Relaxed surfaces of ScNi4Si2 (P42/mnm)

Miller indices refer to the conventional cell with roughly a = 6.9 Å, c = 3.6 Å. A slab's termination, or an adsorbate's site, needn't be the most stable one. Unless it was free, the lattice is the bulk crystal's, which may come from another functional.

A (211) slab (40 Ni, 10 Sc and 20 Si atoms), relaxed in r2SCAN:
70
Lattice="7.8474 0 0 -3.2779 9.4563 0 0 0 25.8787" pbc="T T F"
Si 4.042 1.606 7.567
Ni 1.916 9.129 7.617
Si 0.049 1.376 7.786
Ni 2.004 2.482 8.047
Ni 3.174 6.913 7.952
Sc 4.45 4.337 8.254
Ni 1.652 5.048 8.322
Sc -1.026 9.139 8.33
Ni -0.229 3.504 8.404
Si 1.016 7.251 8.406
Ni -0.733 5.891 8.55
Ni 5.914 1.683 8.832
Si 5.197 6.982 8.827
Ni 4.048 9.004 8.942
Ni 3.566 1.783 9.843
Si 2.354 3.71 9.939
Ni 1.598 9.033 9.987
Si 6.252 3.482 10.171
Ni 0.332 4.694 10.459
Sc 2.868 6.471 10.478
Sc 0.621 1.736 10.631
Ni 5.834 5.673 10.613
Ni 0.021 7.218 10.55
Ni -2.329 8.184 10.786
Si -0.421 9.425 11.001
Ni 4.252 3.827 11.191
Si 3.498 9.134 11.212
Ni 5.586 1.628 11.339
Ni 1.914 3.945 12.171
Ni 3.224 1.782 12.348
Si 0.738 5.921 12.31
Si 4.633 5.647 12.513
Ni -1.287 6.873 12.736
Sc -0.993 3.88 12.939
Sc 1.292 8.608 12.939
Ni -1.62 9.379 12.926
Ni 4.203 7.838 12.953
Ni 7.149 0.887 13.143
Si 1.228 2.114 13.365
Ni 2.637 5.978 13.531
Si 5.123 1.839 13.569
Ni 3.947 3.815 13.707
Ni 0.275 6.133 14.54
Ni 1.609 3.934 14.687
Si -0.915 8.083 14.667
Si 3.004 7.791 14.878
Ni -2.935 9.033 15.093
Sc 5.24 6.025 15.248
Ni 5.84 0.542 15.329
Ni 0.027 2.088 15.265
Sc 2.993 1.29 15.4
Ni 5.529 3.067 15.419
Si -0.391 4.278 15.707
Si 3.507 4.051 15.94
Ni 0.985 8.183 15.892
Ni 2.295 5.978 16.036
Ni -1.465 8.213 16.937
Ni -0.053 6.078 17.047
Si 0.664 0.778 17.052
Ni 6.594 1.869 17.329
Si 4.845 0.51 17.473
Ni 6.09 4.256 17.475
Sc 3.609 8.078 17.549
Ni 4.209 2.712 17.556
Sc 1.411 3.423 17.625
Ni 3.857 5.279 17.832
Ni 2.688 0.848 17.927
Si -2.035 6.384 18.093
Si 1.819 6.155 18.312
Ni 0.667 8.088 18.261

A (221) slab (48 Ni, 12 Sc and 24 Si atoms), relaxed in r2SCAN with the first 30 atoms held:
84
Lattice="9.8712 0 0 4.9356 8.7067 0 0 0 26.8714" pbc="T T F"
Si 4.936 1.711 11.289
Sc 9.871 5.909 11.516
Si 9.871 1.4 11.742
Ni 8.625 3.255 12.209
Ni 11.118 3.255 12.209
Ni 2.076 0.863 12.522
Ni 7.796 0.863 12.522
Ni 7.011 5.202 12.543
Ni 12.731 5.202 12.543
Sc 4.936 7.386 12.532
Si 7.678 7.386 12.532
Si 12.064 7.386 12.532
Ni 3.689 2.81 12.856
Ni 6.182 2.81 12.856
Si 4.936 4.666 13.322
Sc 4.936 0.157 13.549
Si 9.871 4.354 13.775
Ni 8.625 6.209 14.242
Ni 11.118 6.209 14.242
Si 2.743 1.634 14.565
Si 7.128 1.634 14.565
Sc 9.871 1.634 14.565
Ni 7.796 3.818 14.555
Ni 11.947 3.818 14.555
Ni 7.011 8.157 14.576
Ni 12.731 8.157 14.576
Ni 3.689 5.765 14.889
Ni 6.182 5.765 14.889
Si 4.936 7.62 15.355
Sc 4.936 3.111 15.582
Si 4.936 4.33 7.642
Sc 4.936 8.594 7.655
Ni 3.651 6.05 8.312
Ni 6.221 6.05 8.312
Si 2.167 1.486 8.369
Si 7.705 1.486 8.369
Sc 4.936 1.577 8.547
Ni 2.956 3.642 8.482
Ni 6.915 3.642 8.482
Ni 7.715 8.012 8.564
Ni 12.027 8.012 8.564
Ni 8.612 5.621 8.9
Ni 11.13 5.621 8.9
Si 9.871 7.497 9.032
Sc 9.871 3.027 9.374
Si 4.936 7.125 9.796
Ni 1.249 0.294 10.189
Ni 8.622 0.294 10.189
Ni 2.852 2.212 10.512
Ni 7.019 2.212 10.512
Sc 4.936 4.428 10.525
Si 7.68 4.393 10.498
Si 12.062 4.393 10.498
Ni 7.019 6.608 10.537
Ni 12.723 6.608 10.537
Ni 8.642 8.535 10.799
Ni 11.101 8.535 10.799
Si 9.871 7.326 15.783
Ni 3.708 0.495 16.294
Ni 6.163 0.495 16.294
Ni 2.002 2.408 16.548
Ni 7.869 2.408 16.548
Ni 7.803 6.815 16.541
Ni 11.939 6.815 16.541
Sc 9.871 4.52 16.602
Si 2.723 4.63 16.614
Si 7.149 4.63 16.614
Ni 1.249 0.023 16.875
Ni 8.622 0.023 16.875
Si 9.871 1.714 17.677
Sc 4.936 6.01 17.694
Si 4.936 1.579 18.049
Ni 3.701 3.477 18.194
Ni 6.17 3.477 18.194
Ni 2.769 1.128 18.49
Ni 7.102 1.128 18.49
Sc 9.871 7.541 18.53
Ni 7.853 5.537 18.622
Ni 11.889 5.537 18.622
Si 7.14 7.669 18.613
Si 12.603 7.669 18.613
Ni 8.572 3.224 18.681
Ni 11.17 3.224 18.681
Si 9.871 4.888 19.452

A (100) slab (16 Ni, 4 Sc and 8 Si atoms), relaxed in r2SCAN with the first 11 atoms held:
28
Lattice="3.5863 0 0 0 6.98 0 0 0 28.2739" pbc="T T F"
Ni 1.793 4.631 11.526
Ni 0 2.904 12.081
Si 1.793 1.551 12.491
Si 0 5.041 12.879
Ni 1.793 6.394 13.289
Ni 0 1.141 13.844
Sc 1.793 3.49 14.43
Ni 0 5.839 15.016
Ni 1.793 0.586 15.571
Si 0 1.939 15.981
Si 1.793 5.429 16.369
Sc 1.793 3.5 7.672
Ni 0 5.884 8.202
Ni 1.793 0.552 8.709
Si 0 1.834 8.753
Si 1.793 5.417 9.437
Ni 0 3.997 9.794
Ni 1.793 2.357 10.337
Sc 0 0.063 10.919
Ni 0 4.07 16.741
Ni 1.793 2.336 17.34
Sc 0 0.058 17.988
Ni 1.793 4.57 18.459
Ni 0 2.946 18.994
Si 1.793 1.791 19.626
Si 0 5.021 19.893
Ni 1.793 6.383 20.005
Ni 0 0.848 20.496

A (110) slab (24 Ni, 6 Sc and 12 Si atoms), relaxed in r2SCAN with the first 14 atoms held:
42
Lattice="3.5863 0 0 0 9.8712 0 0 0 28.4601" pbc="T T F"
Sc 0 0 12.386
Si 1.793 2.193 12.386
Sc 1.793 4.936 12.386
Si 1.793 7.678 12.386
Ni 0 2.86 13.632
Ni 0 7.011 13.632
Ni 1.793 1.247 14.461
Ni 1.793 8.625 14.461
Si 0 4.936 14.578
Si 0 0 15.128
Ni 1.793 3.689 15.246
Ni 1.793 6.182 15.246
Ni 0 2.076 16.075
Ni 0 7.796 16.075
Si 1.793 2.831 7.465
Sc 0 4.936 7.47
Si 1.793 7.04 7.465
Sc 1.793 0 7.705
Ni 0 2.037 8.55
Ni 0 7.834 8.55
Ni 1.793 3.68 9.569
Ni 1.793 6.192 9.569
Si 0 0 9.673
Si 0 4.936 10.211
Ni 1.793 1.264 10.271
Ni 1.793 8.608 10.271
Ni 0 2.842 11.132
Ni 0 7.029 11.132
Si 1.793 2.75 17.311
Si 1.793 7.121 17.311
Sc 1.793 0 17.424
Sc 0 4.936 17.39
Ni 0 2.018 18.512
Ni 0 7.853 18.512
Ni 1.793 3.71 19.381
Ni 1.793 6.161 19.381
Si 0 0 19.925
Ni 1.793 1.289 19.971
Ni 1.793 8.582 19.971
Si 0 4.936 20.266
Ni 0 2.74 20.759
Ni 0 7.131 20.759

A (201) slab (40 Ni, 10 Sc and 20 Si atoms), relaxed in r2SCAN:
70
Lattice="6.98 0 0 0 10.0083 0 0 0 27.0213" pbc="T T F"
Ni 4.55 1.726 7.69
Si 4.944 3.93 7.737
Ni 3.95 9.177 7.756
Sc 3.619 6.45 7.996
Si 1.81 8.716 8.015
Ni 2.377 0.903 8.442
Ni 2.906 3.303 8.478
Ni 6.351 5.42 8.726
Ni 5.84 7.931 8.741
Si 5.589 0.189 8.891
Sc 6.975 2.599 9.127
Si 1.541 4.925 9.119
Ni 1.119 7.126 9.434
Ni 0.611 9.622 9.644
Ni 4.077 1.72 10.036
Ni 4.632 4.245 10.044
Si 5.069 6.483 10.257
Sc 3.553 8.924 10.338
Si 1.907 1.248 10.581
Ni 2.906 5.939 10.747
Ni 2.324 3.484 10.817
Ni 5.862 0.519 11.198
Ni 6.413 8.047 11.22
Si 5.448 2.753 11.536
Sc 0.048 5.119 11.589
Si 1.579 7.518 11.693
Ni 0.585 2.224 12.119
Ni 1.135 9.735 12.084
Ni 4.617 6.828 12.438
Ni 4.068 4.332 12.479
Si 5.047 9.062 12.738
Sc 3.506 1.431 12.928
Si 1.951 3.784 13.053
Ni 2.34 6.021 13.261
Ni 2.903 8.498 13.302
Ni 6.393 0.634 13.719
Ni 5.83 3.111 13.76
Si 5.441 5.348 13.969
Sc 0.016 7.701 14.093
Si 1.557 0.07 14.284
Ni 0.578 4.8 14.542
Ni 1.127 2.304 14.584
Ni 4.075 6.907 14.902
Ni 4.625 9.405 14.937
Si 5.069 1.614 15.329
Sc 3.538 4.012 15.432
Si 1.958 6.379 15.485
Ni 2.922 1.085 15.801
Ni 2.372 8.613 15.823
Ni 5.814 5.648 16.204
Ni 6.396 3.193 16.275
Si 5.397 7.884 16.441
Sc 0.063 0.208 16.683
Si 1.579 2.649 16.764
Ni 1.142 4.887 16.977
Ni 0.587 7.412 16.986
Ni 4.101 9.518 17.378
Ni 4.609 2.006 17.587
Si 5.031 4.206 17.902
Sc 3.485 6.533 17.894
Si 2.099 8.943 18.131
Ni 2.35 1.201 18.28
Ni 2.861 3.711 18.295
Ni 6.396 5.828 18.543
Ni 5.867 8.229 18.579
Si 5.3 0.416 19.006
Sc 0.129 2.682 19.026
Si 1.454 5.202 19.285
Ni 1.06 7.405 19.332
Ni 0.46 9.963 19.265

A (111) slab (64 Ni, 16 Sc and 32 Si atoms), relaxed in r2SCAN:
112
Lattice="7.8474 0 0 -3.2779 15.3487 0 0 0 26.5051" pbc="T T F"
Sc 7.598 0.18 7.632
Ni 4.884 10.358 7.921
Ni 4.986 0.71 8.005
Ni 6.478 2.607 8.029
Ni 3.342 8.522 7.977
Ni 2.533 1.343 8.27
Ni 5.248 4.778 8.335
Ni 3.843 12.625 8.288
Ni 1.025 9.248 8.36
Si 4.273 2.777 8.483
Si 2.765 10.631 8.573
Si 4.13 6.637 8.832
Si 0.671 2.38 8.902
Si -1.026 9.92 8.866
Si -1.687 13.967 8.891
Si 2.38 14.165 8.943
Sc 2.265 4.62 9.006
Si 0.032 6.36 9.001
Sc 0.514 12.166 9.047
Ni -0.489 4.264 9.558
Ni 1.986 7.307 9.566
Ni -2.142 11.86 9.619
Ni 0.284 14.897 9.575
Ni 1.278 0.551 10.171
Ni 5.943 6.273 10.162
Ni -0.299 8.236 10.185
Ni 4.273 13.985 10.226
Sc 6.132 1.376 10.299
Sc 4.506 9.063 10.259
Ni 3.285 2.072 10.53
Ni 4.873 3.966 10.558
Ni 1.714 9.771 10.607
Ni 3.222 11.723 10.586
Ni 0.956 2.941 11.101
Ni 3.576 6.147 11.067
Ni -0.697 10.553 11.117
Ni 1.883 13.805 11.151
Si 2.872 4.049 11.635
Si 3.956 0.294 11.737
Si 6.766 3.73 11.747
Si 1.194 11.705 11.675
Si 2.374 7.956 11.768
Si 5.113 11.373 11.782
Sc -1.034 13.508 11.792
Sc 0.65 5.842 11.857
Si -1.59 7.633 11.942
Si -3.215 15.318 11.99
Ni 1.975 1.09 12.534
Ni 5.572 5.512 12.526
Ni 0.351 8.721 12.546
Ni 3.947 13.202 12.571
Ni 5.874 0 12.988
Ni -0.382 1.944 13
Ni 4.258 7.635 13.032
Ni -2.031 9.577 13.03
Sc 4.573 2.655 13.241
Sc 2.927 10.323 13.264
Ni 1.684 3.401 13.475
Ni 3.242 5.343 13.473
Ni 0.035 11.034 13.506
Ni 1.626 12.978 13.517
Ni 0.275 15.125 13.934
Ni -0.698 4.257 13.959
Ni 1.928 7.465 13.979
Ni -2.322 11.888 13.971
Si -0.41 13.008 14.515
Si 1.242 5.345 14.563
Sc -0.998 7.136 14.649
Si 2.388 1.605 14.723
Si 5.126 5.022 14.737
Sc -2.591 14.819 14.713
Si 6.306 1.273 14.83
Si 0.734 9.248 14.758
Si 3.544 12.684 14.768
Si 4.628 8.929 14.87
Ni 0.349 2.425 15.388
Ni 3.924 6.831 15.439
Ni -1.303 10.037 15.404
Ni 2.339 14.522 15.354
Ni 4.278 1.255 15.919
Ni 5.786 3.207 15.898
Ni 2.627 9.012 15.947
Ni 4.215 10.906 15.975
Sc 2.994 3.915 16.246
Sc 1.368 11.602 16.206
Ni -0.048 4.742 16.32
Ni 1.557 6.705 16.343
Ni -1.625 12.427 16.335
Ni -0.05 14.342 16.279
Ni 1.795 1.118 16.886
Ni 5.514 5.671 16.939
Ni 0.141 8.714 16.947
Ni 3.939 13.429 16.93
Sc 6.986 0.812 17.458
Si -0.38 6.618 17.504
Sc 5.235 8.358 17.499
Si 0.679 3.058 17.639
Si -1.018 10.598 17.603
Si 1.842 14.162 17.562
Si -1.938 14.359 17.614
Si 3.37 6.341 17.673
Si 4.735 2.347 17.933
Si 3.227 10.201 18.022
Ni 6.475 3.73 18.145
Ni 3.657 0.353 18.217
Ni 2.252 8.2 18.17
Ni 4.967 11.635 18.235
Ni 4.158 4.456 18.528
Ni 1.022 10.371 18.477
Ni 2.515 12.268 18.5
Ni 2.616 2.62 18.585
Sc -0.098 12.798 18.874

A (301) slab (48 Ni, 12 Sc and 24 Si atoms), relaxed in r2SCAN:
84
Lattice="6.98 0 0 0 12.8248 0 0 0 26.6113" pbc="T T F"
Sc 6.868 0.089 7.69
Si 5.545 10.491 7.746
Si 4.918 4.039 7.854
Ni 4.68 1.834 8.102
Ni 5.901 8.313 8.081
Ni 4.167 12.186 8.444
Ni 6.409 5.675 8.514
Ni 2.876 3.499 8.638
Ni 0.603 10.004 8.606
Ni 2.439 1.118 8.925
Si 1.674 5.376 8.889
Si 2.006 11.724 8.925
Ni 0.983 7.53 9.025
Sc 0.03 3.079 9.391
Sc 3.52 9.43 9.353
Si 4.952 7.038 9.603
Si 5.44 0.682 9.814
Ni 4.582 4.822 9.967
Ni 5.847 11.249 9.955
Ni 0.617 0.203 10.36
Ni 2.876 6.629 10.387
Ni 6.373 8.788 10.415
Ni 4.074 2.388 10.469
Ni 2.294 4.227 10.862
Ni 1.172 10.635 10.854
Si 1.926 1.95 11.004
Si 1.574 8.392 11.008
Sc 6.974 6.045 11.274
Sc 3.462 12.403 11.323
Si 5.459 3.673 11.722
Si 5.01 10.058 11.701
Ni 4.601 7.787 11.782
Ni 5.873 1.425 11.87
Ni 4.037 5.37 12.347
Ni 6.399 11.797 12.322
Ni 0.596 3.228 12.369
Ni 2.896 9.641 12.355
Ni 1.146 0.792 12.814
Ni 2.337 7.19 12.795
Si 1.902 4.962 12.999
Si 1.544 11.381 12.983
Sc 3.486 2.614 13.312
Sc 6.976 9.026 13.299
Si 5.034 0.258 13.629
Si 5.392 6.677 13.613
Ni 5.827 4.449 13.816
Ni 4.636 10.847 13.797
Ni 4.086 8.411 14.242
Ni 6.386 1.998 14.257
Ni 0.547 6.269 14.265
Ni 2.909 12.667 14.289
Ni 2.383 10.214 14.741
Ni 1.111 3.852 14.829
Si 1.52 1.581 14.911
Si 1.969 7.967 14.889
Sc 3.484 5.594 15.337
Sc 6.952 12.061 15.289
Si 5.064 3.247 15.603
Si 5.416 9.689 15.607
Ni 5.784 7.413 15.749
Ni 4.662 1.004 15.757
Ni 0.584 9.251 16.142
Ni 2.883 2.851 16.196
Ni 6.366 5.011 16.224
Ni 4.107 11.437 16.251
Ni 1.092 6.817 16.644
Ni 2.357 0.391 16.656
Si 1.95 10.957 16.797
Si 1.462 4.601 17.008
Sc 3.52 8.56 17.22
Sc 0.03 2.209 17.258
Ni 4.473 4.109 17.586
Si 5.164 6.264 17.722
Ni 5.929 10.521 17.687
Si 5.496 12.74 17.687
Ni 4.093 1.635 18.005
Ni 6.366 8.14 17.973
Ni 2.919 5.964 18.097
Ni 0.677 12.278 18.168
Ni 2.411 3.326 18.53
Ni 1.19 9.805 18.509
Si 1.428 7.6 18.758
Si 2.055 1.148 18.866
Sc 3.378 11.55 18.922

A (310) slab (40 Ni, 10 Sc and 20 Si atoms), relaxed in r2SCAN:
70
Lattice="3.5863 0 0 0 22.0727 0 0 0 25.6904" pbc="T T F"
Si 1.793 0.185 7.584
Ni 1.793 6.718 7.917
Si 0 18.994 8.086
Ni 0 15.948 8.306
Sc 0 2.169 8.43
Si 0 7.902 8.403
Ni 1.793 17.631 8.375
Ni 0 21.268 8.368
Sc 1.793 12.959 8.547
Ni 0 5.46 8.796
Ni 1.793 9.128 8.804
Ni 0 10.822 8.752
Si 1.793 4.188 9.219
Ni 1.793 19.849 9.312
Si 1.793 15.613 9.528
Ni 1.793 0.207 9.861
Si 0 12.257 10.435
Ni 0 14.509 10.379
Ni 0 9.022 10.5
Ni 1.793 10.85 10.504
Sc 0 17.646 10.534
Sc 1.793 6.633 10.554
Si 0 1.076 10.925
Ni 1.793 2.485 10.863
Ni 0 4.218 10.861
Ni 0 20.844 10.852
Ni 1.793 13.117 11.513
Si 1.793 19.625 11.571
Ni 1.793 15.617 11.838
Si 1.793 9.037 11.904
Si 0 5.639 12.646
Ni 0 2.473 12.699
Ni 1.793 4.247 12.697
Ni 0 7.899 12.732
Sc 1.793 0 12.845
Sc 0 11.036 12.845
Ni 0 14.174 12.958
Si 0 16.433 13.044
Ni 1.793 17.826 12.994
Ni 0 19.6 12.991
Si 1.793 13.036 13.786
Ni 1.793 6.455 13.853
Si 1.793 2.447 14.12
Ni 1.793 8.956 14.177
Ni 0 1.228 14.838
Ni 0 17.855 14.829
Ni 1.793 19.588 14.827
Si 0 20.997 14.765
Sc 1.793 15.44 15.136
Sc 0 4.427 15.157
Ni 1.793 11.222 15.186
Ni 0 13.051 15.19
Ni 0 7.564 15.311
Si 0 9.816 15.256
Ni 1.793 21.866 15.83
Si 1.793 6.46 16.162
Ni 1.793 2.224 16.379
Si 1.793 17.884 16.472
Ni 0 11.25 16.938
Ni 1.793 12.945 16.887
Ni 0 16.613 16.895
Sc 1.793 9.114 17.143
Ni 0 0.804 17.322
Ni 1.793 4.441 17.315
Si 0 14.17 17.288
Sc 0 19.903 17.261
Ni 0 6.125 17.384
Si 0 3.079 17.604
Ni 1.793 15.355 17.773
Si 1.793 21.887 18.107
